Relaxed structures from a DFT study of these cases:
- an O vacancy near the interface of amorphous SiO2 on amorphous InGaZnO4 (model 2)
- an O vacancy with added N near the interface of amorphous SiO2 on amorphous InGaZnO4 (model 2)

They can include metastable forms and reference structures, such as a clean host or a free molecule. Learned potentials proposed many of the starting structures, and made any amorphous part.

A periodic cell (Ga20In20NO149Si35Zn20, charge +2, net moment 1 μB), relaxed in r2SCAN:
245
Lattice="11 0 0 0 11 0 0 0 26.7144" pbc="T T T"
O 7.142 2.825 0.091
O 3.3 9.039 0.081
In 10.898 9.184 0.134
Zn 9.332 1.406 0.389
In 8.847 6.25 0.451
O 6.829 6.582 0.519
Zn 10.992 3.685 0.786
O 9.497 10.638 0.952
N 6.939 3.77 1.091
Zn 2.572 7.504 1.147
Ga 2.494 10.556 1.089
Zn 5.194 4.721 1.279
O 9.651 7.962 1.414
O 6.13 8.912 1.373
O 4.056 0.432 1.572
O 4.115 6.275 1.68
Zn 2.824 2.3 1.793
O 1.339 9.252 1.818
O 9.72 2.569 1.946
O 1.543 0.94 2.172
O 1.317 4.047 2.162
O 9.306 5.451 2.318
In 8.177 9.494 2.281
O 4.051 3.575 2.515
Zn 10.601 0.77 2.635
Zn 10.749 6.902 2.701
In 5.457 7.454 2.837
In 8.075 3.517 2.93
O 1.653 6.932 2.904
Ga 4.719 10.586 3.067
In 2.903 5.243 3.287
O 3.804 8.933 3.303
O 7.487 7.809 3.531
O 6.726 2.108 3.568
Ga 1.91 8.695 3.605
O 9.043 10.9 3.594
O 6.832 5.21 3.697
O 6.457 10.323 3.695
In 0.158 3.605 3.834
Ga 8.453 6.184 3.944
Zn 4.912 2.508 3.988
Zn 2.003 0.861 4.311
O 3.982 0.738 4.377
O 0.252 1.671 4.43
O 4.44 6.435 4.444
Ga 7.402 0.743 4.588
O 9.309 4.139 4.571
O 10.059 6.899 4.582
O 1.157 10.049 4.624
O 1.637 4.675 5.075
Zn 6.939 8.798 5.218
Zn 10.116 0.093 5.254
O 4.462 3.842 5.344
Ga 5.793 5.216 5.305
O 1.918 7.789 5.514
Ga 3.767 7.705 5.716
O 8.718 1.38 5.768
O 5.086 9.02 5.957
O 6.746 6.76 6.115
O 8.41 9.626 6.136
Ga 2.809 3.648 6.189
In 0.254 6.357 6.235
O 6.255 0.959 6.288
O 2.504 1.798 6.311
O 7.018 4.216 6.429
In 4.349 0.11 6.462
In 9.158 3.275 6.532
Ga 1.186 9.481 6.462
O 0.102 10.962 6.94
O 4.146 6.62 7.148
O 9.582 5.317 7.203
O 2.816 9.816 7.231
Zn 7.962 0.411 7.408
Ga 0.986 1.489 7.427
Zn 6.298 2.665 7.385
Ga 7.761 5.766 7.35
O 10.948 8.311 7.429
O 0.052 3.068 7.455
Zn 5.754 7.748 7.561
Ga 9.114 8.833 7.621
O 2.921 4.112 7.937
O 8.14 2.304 8.207
O 1.146 6.076 8.206
Ga 3.049 5.952 8.445
O 8.213 7.409 8.356
O 4.49 0.612 8.574
O 8.454 10.116 8.828
Zn 3.425 2.466 8.877
Zn 0.18 4.451 8.854
O 1.751 1.391 9.095
O 5.475 3.034 9.065
O 7.227 5.245 9.093
O 5.499 8.761 9.078
In 3.617 9.719 9.182
Ga 0.731 7.825 9.26
O 2.644 7.735 9.549
Ga 8.764 6.163 9.829
Ga 8.661 2.688 9.917
O 4.226 5.73 9.877
Ga 5.713 4.623 9.97
O 0.57 9.579 10.03
Zn 9.882 10.557 10.104
O 10.037 1.493 10.169
O 9.531 4.378 10.209
O 10.365 7.083 10.215
In 7.072 8.925 10.384
In 5.3 1.303 10.485
Ga 0.774 1.951 10.526
O 1.081 3.804 10.779
O 3.71 2.609 10.858
O 3.553 10.58 11.076
O 7.401 2.118 11.163
Ga 3.767 7.063 11.181
O 7.931 7.092 11.207
O 6.133 10.603 11.37
O 8.767 9.724 11.572
Ga 2.774 3.901 11.659
O 5.942 4.711 11.795
In 1.625 10.093 11.755
O 5.366 7.854 11.9
Zn 10.592 4.622 11.962
O 0.965 1.08 12.111
O 3.02 5.659 12.255
In 9.695 7.925 12.286
O 2.757 8.248 12.289
In 7.652 0.368 12.528
Zn 6.942 3.354 12.726
O 10.82 6.276 12.834
In 6.738 6.38 12.813
In 4.437 9.628 12.804
Zn 1.518 6.989 13.151
O 0.331 9.056 13.281
O 2.603 3.376 13.418
O 6.188 1.812 13.537
O 8.12 4.709 13.533
O 10.374 3.433 13.629
O 2.47 10.46 13.819
O 9.045 0.749 13.889
In 0.98 2.058 13.916
O 8.195 7.57 13.859
O 5.666 10.442 14.234
In 3.51 5.001 14.279
O 5.308 6.164 14.435
Si 1.156 9.818 14.49
Si 9.199 4.068 14.589
Si 5.642 0.957 14.816
O 0.197 0.027 15.038
O 2.188 6.431 15.027
Si 9.553 10.989 15.191
O 4.174 1.46 15.296
Si 8.178 8.108 15.385
O 8.931 9.523 15.356
O 8.312 3.017 15.453
O 4.029 8.167 15.646
O 9.857 5.009 15.749
Si 5.312 7.177 15.739
O 1.439 8.841 15.735
O 1.662 2.422 15.761
O 6.614 8.09 15.835
Si 2.511 7.679 16.019
O 6.631 1.137 16.103
Si 3.178 2.344 16.192
O 3.896 3.915 16.183
O 9.229 0.802 16.545
Si 8.013 1.863 16.54
O 8.929 7.261 16.521
O 5.1 6.161 16.985
Si 9.373 5.82 17.064
Si 4.623 4.698 17.462
O 2.459 7.34 17.582
O 3.165 1.886 17.733
O 8.142 5.101 17.84
O 7.992 2.46 18.046
O 5.861 3.84 17.975
O 10.517 6.05 18.178
O 0.687 0.779 18.409
Si 7.38 3.864 18.535
O 3.551 4.81 18.641
Si 1.993 1.707 18.826
Si 2.464 7.843 19.112
O 9.806 9.725 19.149
O 2.808 9.41 19.247
O 1.392 3.137 19.282
Si 10.756 0.019 19.507
Si 10.784 6.47 19.717
O 1.042 7.468 19.761
O 2.809 0.957 20.029
O 3.552 7.046 19.988
Si 3.702 5.456 20.122
O 7.39 3.99 20.159
O 9.787 1.047 20.341
O 9.601 7.357 20.411
Si 2.418 10.441 20.442
O 0.054 5.089 20.547
Si 9.22 8.932 20.473
O 0.826 10.438 20.587
Si 1.213 3.954 20.66
O 5.179 5.271 20.679
O 7.608 9.015 20.739
O 2.595 4.726 21.043
Si 6.372 4.449 21.327
Si 9.32 0.468 21.791
O 0.923 2.818 21.776
O 9.724 9.857 21.765
O 3.023 9.98 21.852
O 7.709 0.376 22.027
O 5.737 3.167 22.089
Si 7.161 9.823 22.089
O 5.571 9.777 22.196
O 7.051 5.467 22.404
O 4.342 1.005 22.806
Si 4.229 10.395 22.814
O 9.983 1.414 22.932
Si 0.36 2.248 23.157
Si 4.922 2.408 23.236
O 7.74 9.158 23.447
O 9.236 4.785 23.578
Si 7.811 5.487 23.806
O 3.7 3.334 23.85
O 1.318 1.266 24.038
O 0.314 3.524 24.155
O 0.511 6.109 24.242
O 3.965 9.874 24.319
O 5.967 2.194 24.496
Si 10.525 4.857 24.535
O 8.187 6.871 24.564
O 2.831 7.496 24.643
Si 8.487 8.507 24.693
O 6.944 4.653 24.91
O 10.011 8.811 25.014
Si 1.72 6.491 25.253
Si 3.806 8.623 25.322
Si 3.268 3.673 25.37
Si 6.207 3.384 25.529
O 2.466 5.04 25.608
O 5.247 7.915 25.587
Si 1.252 1.37 25.66
O 2.512 2.412 26.128
O 4.739 3.829 26.15
O 10.076 4.874 26.134
O 7.651 8.863 26.056
O 10.928 2.079 26.27
O 1.412 10.886 26.274
O 1.104 7.141 26.6
Si 6.394 8.071 26.707

A periodic cell (Ga20In20NO149Si35Zn20, net moment 1 μB), relaxed in r2SCAN:
245
Lattice="11 0 0 0 11 0 0 0 26.7144" pbc="T T T"
Si 6.394 8.345 0.076
O 3.326 9.018 0.124
In 10.894 9.075 0.121
Zn 9.216 1.379 0.218
In 8.523 5.936 0.421
Zn 10.993 3.672 0.708
N 7.07 4.223 0.735
O 6.702 6.894 0.759
O 9.652 10.652 0.961
Ga 2.477 10.528 1.08
Zn 2.622 7.472 1.181
Zn 5.202 4.61 1.325
O 9.573 7.87 1.316
O 6.126 9.196 1.448
O 4.041 0.402 1.573
Zn 2.903 2.235 1.714
O 4.098 6.207 1.696
O 1.323 9.23 1.809
O 9.766 2.607 1.977
O 1.547 0.936 2.146
O 1.294 4.078 2.12
In 8.277 9.447 2.249
O 9.316 5.427 2.303
Zn 10.582 0.766 2.469
O 4.032 3.529 2.561
In 7.952 3.546 2.616
Zn 10.719 6.867 2.566
In 5.58 7.308 2.751
O 1.612 6.922 2.908
Ga 4.753 10.506 3.024
In 2.843 5.21 3.241
O 3.805 8.874 3.319
O 6.729 2.16 3.51
O 7.529 7.804 3.539
Ga 1.891 8.683 3.584
O 9.038 10.915 3.558
In 0.015 3.589 3.687
O 6.787 5.252 3.654
O 6.442 10.346 3.794
Ga 8.494 6.098 3.938
Zn 4.907 2.464 4.009
Zn 1.996 0.858 4.194
O 3.96 0.7 4.338
O 0.287 1.712 4.428
O 4.437 6.398 4.422
Ga 7.435 0.782 4.493
O 9.194 4.156 4.506
O 10.081 6.891 4.541
O 1.143 10.052 4.601
O 1.598 4.666 5.058
Zn 10.173 0.181 5.166
Zn 6.903 8.826 5.165
Ga 5.783 5.213 5.277
O 4.491 3.798 5.396
O 1.913 7.806 5.514
Ga 3.775 7.696 5.628
O 8.704 1.376 5.731
O 5.051 9.029 5.976
O 6.712 6.772 6.134
Ga 2.788 3.653 6.151
In 0.291 6.344 6.15
O 8.338 9.638 6.161
O 6.213 1.016 6.273
O 2.526 1.805 6.344
In 4.32 0.133 6.416
O 7.018 4.244 6.428
Ga 1.172 9.497 6.434
In 9.113 3.288 6.45
O 0.071 10.974 6.911
O 4.091 6.658 7.133
O 9.582 5.325 7.197
O 2.771 9.885 7.244
Zn 7.913 0.403 7.332
Zn 6.255 2.69 7.346
Ga 7.75 5.791 7.341
Ga 0.97 1.496 7.388
O 10.988 3.047 7.435
O 10.938 8.331 7.426
Zn 5.699 7.777 7.53
Ga 9.11 8.851 7.594
O 2.885 4.121 7.911
O 8.114 2.308 8.171
O 1.121 6.101 8.185
Ga 3.018 5.948 8.414
O 8.232 7.427 8.367
O 4.481 0.62 8.576
Zn 0.055 4.507 8.725
Zn 3.393 2.47 8.839
O 8.436 10.133 8.823
O 5.455 3.06 9.048
O 1.709 1.41 9.083
O 7.201 5.28 9.095
O 5.474 8.74 9.096
Ga 0.706 7.836 9.231
In 3.602 9.732 9.158
O 2.617 7.758 9.562
Ga 8.745 6.194 9.824
Ga 8.635 2.711 9.866
Ga 5.681 4.649 9.95
O 4.171 5.728 9.878
O 0.544 9.587 10.037
Zn 9.882 10.59 10.06
O 9.998 1.522 10.203
O 9.509 4.401 10.185
O 10.363 7.088 10.233
In 7.1 8.973 10.318
In 5.286 1.321 10.449
Ga 0.745 1.989 10.508
O 3.69 2.619 10.841
O 1.065 3.821 10.818
O 7.38 2.151 11.141
O 3.537 10.583 11.069
Ga 3.72 7.087 11.165
O 7.911 7.132 11.203
O 6.132 10.62 11.36
Ga 2.768 3.919 11.647
O 8.773 9.756 11.56
O 5.914 4.738 11.784
In 1.607 10.109 11.75
Zn 10.592 4.659 11.929
O 5.318 7.853 11.917
O 0.945 1.097 12.094
O 2.99 5.681 12.263
In 9.682 7.948 12.271
O 2.724 8.27 12.305
In 7.673 0.411 12.477
Zn 6.913 3.377 12.702
In 6.708 6.412 12.797
In 4.435 9.647 12.779
O 10.787 6.291 12.857
Zn 1.49 7.008 13.156
O 0.302 9.073 13.297
O 2.623 3.385 13.416
O 6.192 1.822 13.532
O 8.087 4.725 13.534
O 10.351 3.45 13.62
O 2.434 10.497 13.824
O 9.015 0.762 13.9
In 0.974 2.083 13.886
O 8.17 7.594 13.86
In 3.493 5.026 14.277
O 5.614 10.459 14.254
O 5.296 6.17 14.455
Si 1.131 9.84 14.497
Si 9.176 4.084 14.577
Si 5.626 0.98 14.809
O 2.169 6.447 15.047
O 0.166 0.038 15.059
Si 9.523 0.008 15.203
O 4.16 1.508 15.281
Si 8.159 8.121 15.388
O 8.897 9.543 15.378
O 8.295 3.041 15.462
O 1.636 2.456 15.738
O 9.84 5.022 15.739
O 4.015 8.177 15.668
O 1.432 8.864 15.744
Si 5.294 7.184 15.755
O 6.599 8.092 15.855
Si 2.495 7.696 16.04
O 6.603 1.172 16.109
Si 3.15 2.369 16.18
O 3.867 3.939 16.21
O 8.921 7.272 16.517
O 9.193 0.824 16.555
Si 7.985 1.896 16.554
O 5.073 6.176 17.009
Si 9.369 5.83 17.06
Si 4.607 4.71 17.489
O 2.447 7.359 17.605
O 3.116 1.872 17.708
O 8.148 5.122 17.86
O 5.863 3.87 17.985
O 7.975 2.492 18.063
O 10.538 6.055 18.15
O 0.65 0.763 18.434
Si 7.373 3.9 18.575
O 3.558 4.792 18.689
Si 1.963 1.695 18.822
Si 2.466 7.822 19.152
O 9.813 9.685 19.165
O 1.372 3.126 19.282
O 2.813 9.387 19.305
Si 10.743 10.988 19.546
Si 10.775 6.439 19.707
O 1.043 7.428 19.791
O 2.808 0.958 20.005
O 3.56 7.014 20.012
O 7.376 4.057 20.192
Si 3.692 5.422 20.183
O 9.747 0.98 20.386
O 9.573 7.311 20.374
O 0.011 5.049 20.52
Si 9.203 8.884 20.48
Si 2.434 10.456 20.474
O 0.839 10.438 20.615
Si 1.175 3.925 20.674
O 7.594 8.982 20.75
O 5.136 5.202 20.799
O 2.54 4.718 21.062
Si 6.399 4.463 21.437
Si 9.326 0.373 21.848
O 0.876 2.785 21.775
O 9.746 9.769 21.772
O 3.068 10.076 21.882
O 7.726 0.264 22.128
O 5.903 3.15 22.219
Si 7.158 9.718 22.154
O 5.57 9.694 22.296
O 7.053 5.534 22.479
O 4.521 1.027 22.869
Si 4.27 10.446 22.879
O 10.025 1.298 22.968
Si 0.349 2.219 23.182
Si 5.114 2.409 23.424
O 7.773 8.949 23.433
O 9.369 5.16 23.491
O 3.822 3.317 23.927
Si 7.843 5.475 23.886
O 1.379 1.316 24.052
O 0.144 3.488 24.133
O 0.751 6.017 24.229
O 3.878 9.93 24.355
Si 10.586 4.931 24.517
O 6.057 2.179 24.694
O 2.986 7.439 24.688
O 8.017 6.82 24.841
Si 8.468 8.439 24.781
O 7.195 4.399 24.864
O 10.018 8.692 24.993
Si 1.894 6.408 25.303
Si 3.836 8.665 25.352
Si 3.464 3.604 25.474
O 5.346 8.136 25.589
Si 1.311 1.353 25.684
O 2.644 4.981 25.702
Si 6.584 3.247 25.901
O 10.128 4.926 26.097
O 7.691 9.031 26.096
O 2.586 2.364 26.18
O 1.466 10.843 26.231
O 10.982 2.025 26.304
O 4.884 3.67 26.292
O 7.541 2.141 26.642
O 1.21 7.094 26.596
